Relaxed crystal structures

Tl2Cd2TeO6 (C2/m), relaxed in r2SCAN+rVV10:
{"group": "C2/m", "cell": {"a": 5.742, "b": 9.819, "c": 6.639, "beta": 106.74}, "sites": [["Tl", "4g", 0, 0.1745, 0], ["Cd", "4h", 0, 0.336, 0.5], ["Te", "2c", 0, 0, 0.5], ["O", "4i", 0.2175, 0, 0.3195], ["O", "8j", 0.2016, 0.1424, 0.6673]]}

Cs2TeO3 (P-3), relaxed in r2SCAN+rVV10:
{"group": "P-3", "cell": {"a": 6.734, "c": 7.839}, "sites": [["Cs", "1a", 0, 0, 0], ["Cs", "1b", 0, 0, 0.5], ["Cs", "2d", "1/3", "2/3", 0.6343], ["Te", "2d", "1/3", "2/3", 0.1569], ["O", "6g", 0.1387, 0.3907, 0.2651]]}

Tl2TeO3 (P21/c), relaxed in r2SCAN+rVV10:
{"group": "P2_1/a", "cell": {"a": 8.413, "b": 12.181, "c": 4.648, "beta": 89.09}, "sites": [["Tl", "4e", 0.1602, 0.5786, 0.246], ["Tl", "4e", 0.1186, 0.9059, 0.2388], ["Te", "4e", 0.0935, 0.2689, 0.2766], ["O", "4e", 0.3044, 0.3232, 0.2632], ["O", "4e", 0.9913, 0.4036, 0.2167], ["O", "4e", 0.0636, 0.2715, 0.6816]]}

RbTlTeO3 (P21/c), relaxed in r2SCAN+rVV10:
{"group": "P2_1/a", "cell": {"a": 7.646, "b": 11.952, "c": 5.443, "beta": 87.8}, "sites": [["Rb", "4e", 0.1442, 0.5785, 0.2279], ["Tl", "4e", 0.13, 0.9034, 0.2688], ["Te", "4e", 0.1158, 0.2647, 0.2836], ["O", "4e", 0.3128, 0.3613, 0.2962], ["O", "4e", 0.9488, 0.377, 0.2611], ["O", "4e", 0.0994, 0.2384, 0.6278]]}

RbTl3(TeO3)2 (P21), relaxed in r2SCAN+rVV10:
{"group": "P2_1", "cell": {"a": 8.002, "b": 12.214, "c": 4.957, "beta": 88.21}, "sites": [["Rb", "2a", 0.9211, 0.5786, 0.2575], ["Tl", "2a", 0.6019, 0.4267, 0.7647], ["Tl", "2a", 0.8425, 0.906, 0.2475], ["Tl", "2a", 0.6091, 0.0957, 0.7374], ["Te", "2a", 0.8549, 0.2689, 0.2733], ["Te", "2a", 0.643, 0.7369, 0.7358], ["O", "2a", 0.0604, 0.3475, 0.2844], ["O", "2a", 0.433, 0.6655, 0.7662], ["O", "2a", 0.7205, 0.3916, 0.2291], ["O", "2a", 0.7749, 0.6131, 0.7767], ["O", "2a", 0.8243, 0.2514, 0.651], ["O", "2a", 0.6554, 0.7431, 0.3523]]}

Tl2TeO3 (Pna21), relaxed in r2SCAN+rVV10:
{"group": "Pna2_1", "cell": {"a": 8.397, "b": 12.135, "c": 4.667}, "sites": [["Tl", "4a", 0.1611, 0.5789, 0.246], ["Tl", "4a", 0.1198, 0.9057, 0.2625], ["Te", "4a", 0.0923, 0.2695, 0.2743], ["O", "4a", 0.3038, 0.3234, 0.2631], ["O", "4a", 0.9899, 0.4047, 0.2101], ["O", "4a", 0.0647, 0.2739, 0.6771]]}

CsTlTeO3 (P21/c), relaxed in r2SCAN+rVV10:
{"group": "P2_1/a", "cell": {"a": 7.538, "b": 12.899, "c": 5.724, "beta": 85.83}, "sites": [["Cs", "4e", 0.1741, 0.5689, 0.2204], ["Tl", "4e", 0.1683, 0.8759, 0.2834], ["Te", "4e", 0.1031, 0.2646, 0.278], ["O", "4e", 0.3135, 0.3463, 0.3018], ["O", "4e", 0.9474, 0.3749, 0.2574], ["O", "4e", 0.0801, 0.2407, 0.6071]]}

RbTl3(TeO3)2 (P63/m), relaxed in r2SCAN+rVV10:
{"group": "P6_3/m", "cell": {"a": 6.848, "c": 11.644}, "sites": [["Rb", "2b", 0, 0, 0], ["Tl", "6h", 0.0157, 0.3596, 0.25], ["Te", "4f", "1/3", "2/3", 0.5201], ["O", "12i", 0.1054, 0.4242, 0.6034]]}

RbTl3(TeO3)2 (C2), relaxed in r2SCAN+rVV10:
{"group": "I2", "cell": {"a": 11.338, "b": 5.181, "c": 16.726, "beta": 89.59}, "sites": [["Rb", "4c", 0.1175, 0.5, 0.2372], ["Tl", "4c", 0.8846, 0.0057, 0.2428], ["Tl", "4c", 0.1305, 0.0092, 0.0726], ["Tl", "4c", 0.8719, 0.5103, 0.0777], ["Te", "4c", 0.1349, 0.0555, 0.4122], ["Te", "4c", 0.8644, 0.5524, 0.4065], ["O", "4c", 0.1583, 0.414, 0.406], ["O", "4c", 0.839, 0.9101, 0.3937], ["O", "4c", 0.1308, 0.9879, 0.3033], ["O", "4c", 0.8639, 0.4691, 0.2976], ["O", "4c", 0.2937, 0.9683, 0.4335], ["O", "4c", 0.7079, 0.466, 0.4328]]}
